Relaxed structures from a DFT study of the reaction PH3(g) → PH2* + H* (dissociative adsorption; PH2 goes to the Ga rest atom and H to the Ga adatom) at an adatom and the nearest rest atom (bare Ga and bare Ga) on clean GaN(0001)-2×2 with Ga adatoms

They can include metastable forms and reference structures, such as a clean host or a free molecule. Learned potentials proposed many of the starting structures, and made any amorphous part.

A slab (B3F9Ga51H12N48P), relaxed in r2SCAN+rVV10 with the first 45 atoms held:
124
Lattice="11.0051 0 0 -5.5026 9.5307 0 0 0 27.5" pbc="T T F"
F 3.091 1.156 6
F 8.459 2.099 6
F -0.544 3.099 6
F -2.412 4.332 6
F 2.956 5.276 6
F 4.958 6.276 6
F 3.091 7.509 6
F -2.546 8.453 6
F -0.544 9.453 6
B 3.668 0 6.457
B -1.834 3.177 6.457
B 3.668 6.354 6.457
H 9.171 0 6.987
H 0.917 1.588 6.987
H 6.42 1.588 6.987
H 3.668 3.177 6.987
H 0.917 4.765 6.987
H 6.42 4.765 6.987
H -1.834 6.354 6.987
H -4.585 7.942 6.987
H 0.917 7.942 6.987
N 3.668 0 7.997
N 9.171 0 7.997
N 0.917 1.588 7.997
N 6.42 1.588 7.997
N -1.834 3.177 7.997
N 3.668 3.177 7.997
N 0.917 4.765 7.997
N 6.42 4.765 7.997
N -1.834 6.354 7.997
N 3.668 6.354 7.997
N -4.585 7.942 7.997
N 0.917 7.942 7.997
Ga 1.834 0 8.635
Ga 7.337 0 8.635
Ga -0.917 1.588 8.635
Ga 4.586 1.588 8.635
Ga 1.834 3.177 8.635
Ga 7.337 3.177 8.635
Ga -0.917 4.765 8.635
Ga 4.585 4.765 8.635
Ga -3.668 6.354 8.635
Ga 1.834 6.354 8.635
Ga -0.917 7.942 8.635
Ga 4.585 7.942 8.635
N 1.825 0.005 10.575
N -0.908 1.583 10.575
N 4.587 1.595 10.577
N 1.832 3.173 10.567
N 7.329 3.181 10.579
N -0.913 4.77 10.577
N 4.594 4.759 10.579
N 1.825 6.357 10.579
N 7.334 6.351 10.571
N -0.909 7.938 10.579
N 4.589 7.95 10.577
N 1.833 9.527 10.571
Ga 9.174 0.006 11.226
Ga 0.917 1.587 11.249
Ga 6.42 1.59 11.22
Ga 3.665 3.179 11.226
Ga 9.173 3.172 11.209
Ga 0.92 4.763 11.225
Ga 6.419 4.764 11.248
Ga -1.833 6.355 11.22
Ga 3.668 6.353 11.204
Ga -4.582 7.948 11.226
Ga 0.917 7.941 11.248
Ga -1.839 9.53 11.209
N 3.666 6.35 13.146
N 9.172 0.011 13.159
N 0.918 1.589 13.199
N 6.425 1.587 13.155
N 3.656 3.18 13.159
N 9.174 3.166 13.15
N 0.926 4.757 13.159
N 6.42 4.766 13.214
N -1.838 6.358 13.155
N -4.577 7.948 13.159
N 0.918 7.943 13.214
N -1.845 9.528 13.15
Ga 7.356 0.027 13.818
Ga 4.581 1.587 13.791
Ga 10.082 1.59 13.846
Ga 7.358 3.15 13.813
Ga -0.916 4.761 13.791
Ga 4.551 4.764 13.813
Ga 1.85 6.323 13.813
Ga -3.654 6.384 13.818
Ga -0.952 7.947 13.813
Ga 4.586 7.943 13.792
Ga -3.664 9.526 13.846
Ga 1.837 3.182 13.851
N 4.585 1.588 15.668
N -0.917 4.764 15.668
N 4.585 7.942 15.668
N 7.35 0.024 15.791
N 10.073 1.588 15.796
N 1.841 3.189 15.8
N 7.351 3.152 15.788
N 4.557 4.766 15.788
N 1.849 6.329 15.788
N -3.654 6.377 15.791
N -0.946 7.942 15.788
N -3.661 9.518 15.796
Ga 6.419 4.764 16.1
Ga 0.917 7.941 16.099
Ga 0.916 1.587 16.36
Ga 3.672 0.02 16.526
Ga 6.396 1.588 16.53
Ga -1.819 3.19 16.525
Ga 3.672 3.157 16.525
Ga 0.898 4.759 16.525
Ga -1.822 6.333 16.531
Ga 3.68 6.373 16.531
Ga 6.4 7.949 16.525
Ga 3.684 9.517 16.525
Ga 4.6 1.589 18.179
Ga -0.924 4.777 18.18
Ga 4.579 7.93 18.179
P 0.917 1.589 18.802
H 1.549 0.496 19.422
H -0.346 1.589 19.421
H 1.549 2.684 19.418

A slab (B3F9Ga51H12N48P), relaxed in r2SCAN+rVV10 with the first 45 atoms held:
124
Lattice="11.0051 0 0 -5.5026 9.5307 0 0 0 27.5" pbc="T T F"
F 3.091 1.156 6
F 8.459 2.099 6
F -0.544 3.099 6
F -2.412 4.332 6
F 2.956 5.276 6
F 4.958 6.276 6
F 3.091 7.509 6
F -2.546 8.453 6
F -0.544 9.453 6
B 3.668 0 6.457
B -1.834 3.177 6.457
B 3.668 6.354 6.457
H 9.171 0 6.987
H 0.917 1.588 6.987
H 6.42 1.588 6.987
H 3.668 3.177 6.987
H 0.917 4.765 6.987
H 6.42 4.765 6.987
H -1.834 6.354 6.987
H -4.585 7.942 6.987
H 0.917 7.942 6.987
N 3.668 0 7.997
N 9.171 0 7.997
N 0.917 1.588 7.997
N 6.42 1.588 7.997
N -1.834 3.177 7.997
N 3.668 3.177 7.997
N 0.917 4.765 7.997
N 6.42 4.765 7.997
N -1.834 6.354 7.997
N 3.668 6.354 7.997
N -4.585 7.942 7.997
N 0.917 7.942 7.997
Ga 1.834 0 8.635
Ga 7.337 0 8.635
Ga -0.917 1.588 8.635
Ga 4.586 1.588 8.635
Ga 1.834 3.177 8.635
Ga 7.337 3.177 8.635
Ga -0.917 4.765 8.635
Ga 4.585 4.765 8.635
Ga -3.668 6.354 8.635
Ga 1.834 6.354 8.635
Ga -0.917 7.942 8.635
Ga 4.585 7.942 8.635
N 1.821 0.005 10.576
N -0.909 1.583 10.581
N 4.589 1.595 10.575
N 1.828 3.173 10.568
N 7.33 3.185 10.576
N -0.914 4.771 10.579
N 4.597 4.764 10.576
N 1.826 6.358 10.581
N 7.335 6.35 10.573
N -0.906 7.934 10.576
N 4.589 7.948 10.579
N 1.834 9.523 10.568
Ga 9.171 0.002 11.227
Ga 6.427 1.59 11.212
Ga 3.666 3.185 11.212
Ga 9.169 3.176 11.21
Ga 0.919 4.766 11.227
Ga -1.833 6.357 11.227
Ga 3.668 6.352 11.21
Ga -4.584 7.944 11.227
Ga -1.838 9.524 11.196
Ga 0.916 1.587 11.253
Ga 6.419 4.764 11.253
Ga 0.917 7.941 11.253
N 6.437 1.587 13.137
N 3.658 3.191 13.137
N -1.842 9.517 13.128
N 9.165 0.004 13.162
N 0.919 1.589 13.221
N 9.167 3.173 13.154
N 0.923 4.763 13.162
N 6.419 4.765 13.222
N 3.667 6.348 13.154
N -1.837 6.36 13.163
N -4.579 7.942 13.163
N 0.917 7.944 13.221
Ga 4.585 1.587 13.748
Ga 7.348 0.031 13.833
Ga 10.057 1.59 13.824
Ga 7.349 3.145 13.828
Ga 1.856 3.202 13.833
Ga -0.918 4.764 13.803
Ga 4.552 4.76 13.829
Ga 1.851 6.328 13.824
Ga -3.653 6.38 13.83
Ga 4.585 7.941 13.803
Ga -0.951 7.95 13.828
Ga -3.644 9.505 13.828
N 4.585 1.588 15.592
N -0.918 4.764 15.679
N 4.585 7.941 15.679
N 7.34 0.033 15.809
N 10.058 1.588 15.798
N 7.34 3.141 15.807
N 1.861 3.196 15.809
N 4.552 4.75 15.807
N 1.849 6.328 15.798
N -3.655 6.377 15.803
N -0.95 7.957 15.805
N -3.64 9.509 15.805
Ga 0.918 1.586 16.108
Ga 6.417 4.762 16.11
Ga 0.915 7.943 16.109
Ga 6.328 1.586 16.549
Ga 3.712 3.096 16.549
Ga -1.831 3.196 16.546
Ga 0.898 4.759 16.546
Ga -1.819 6.341 16.546
Ga 3.683 6.366 16.546
Ga 6.401 7.949 16.545
Ga 3.672 9.511 16.546
Ga 3.714 0.08 16.555
Ga -0.918 4.765 18.194
Ga 4.586 7.942 18.194
Ga 4.59 1.594 18.29
P 4.488 1.459 20.663
H 5.055 0.327 21.286
H 3.21 1.411 21.258
H 5.063 2.458 21.48
